CaBiSe2Br (C2/m)

This crystal was derived from CaBiS2Br (C2/m; itself a constructed crystal) by replacing S by Se.

Structure relaxed by r2SCAN in the program VASP. Also run on that structure: the hybrid HSE06 (VASP). Relaxed separately: PBEsol (VASP) and the machine-learned potential MACE-MPA-0.

Computing times, on virtual CPUs of a shared Intel Xeon server
Method | k-points | One run
r2SCAN (VASP) | 7×7×3 | 4.5 min on 8 CPUs
PBEsol (VASP) | 7×7×3 | 4.6 min on 2 CPUs
HSE06 (VASP) | 4×4×2 | 14 min on 16 CPUs
MACE-MPA-0 | n/a | under 1 s on 1 CPU
One run is the wall time to compute the 10-atom cell from scratch, at fixed geometry with those k-points, plus any analysis of its bands, orbitals and charges, which differs between methods.

Spin-orbit coupling is left out of the properties listed below, though the crystal holds Bi. The formation energy's elemental references include the Br2 molecule.

Monoclinic, C2/m (No. 12), with a = 13.944 Å, b = 4.177 Å, c = 10.561 Å, β = 91.9°
Se 4i (0.0951, 0, 0.2497), 4i (0.3575, 0, 0.0558)
Ca 2a (0, 0, 0), 2c (0, 0, 1/2)
Br 4i (0.3721, 0, 0.4093)
Bi 4i (0.7197, 0, 0.1842)

Bi has 5 Se at 2.72 to 3.17 Å.

Property | r2SCAN | HSE06 | PBEsol | MACE-MPA-0
Band gap (eV) | 1.90 | 2.28 | 1.56 | n/a
Formation energy (eV/atom) | −1.383 | n/a | −1.211 | −1.244
Volume per atom (Å³) | 30.74 | n/a | 29.44 | 31.43
Bulk modulus (GPa) | n/a | n/a | n/a | 21
Harmonic-mean electron mass (m_e) | 0.319 | n/a | 0.267 | n/a
Harmonic-mean hole mass (m_e) | 1.78 | n/a | 1.68 | n/a

In r2SCAN the gap is indirect; the valence edge is mainly Se p; the conduction edge is mainly Bi p.

At 0 K, MACE-MPA-0 finds no imaginary vibration in a supercell of 40 atoms.